Relaxed surfaces of TeNiCuCo3Fe2 (R-3m)

Miller indices refer to the conventional cell with roughly a = 4.0 Å, c = 48.7 Å. A slab's termination, or an adsorbate's site, needn't be the most stable one. Unless it was free, the lattice is the bulk crystal's, which may come from another functional.

A (0001) slab (6 Co, 2 Cu, 4 Fe, 2 Ni and 2 Te atoms, net moment 23.2 μB), relaxed in r2SCAN:
16
Lattice="4.0058 0 0 -2.0029 3.4692 0 0 0 26.8935" pbc="T T F"
Te 0 0 7.132
Ni 2.003 1.156 8.106
Cu 0 2.313 8.98
Co 0 0 9.792
Fe 2.003 1.156 10.554
Co 0 2.313 11.447
Fe 0 0 12.189
Co 2.003 1.156 13.03
Co 0 2.313 13.864
Fe 0 0 14.705
Co 2.003 1.156 15.447
Fe 0 2.313 16.34
Co 0 0 17.102
Cu 2.003 1.156 17.914
Ni 0 2.313 18.787
Te 0 0 19.762
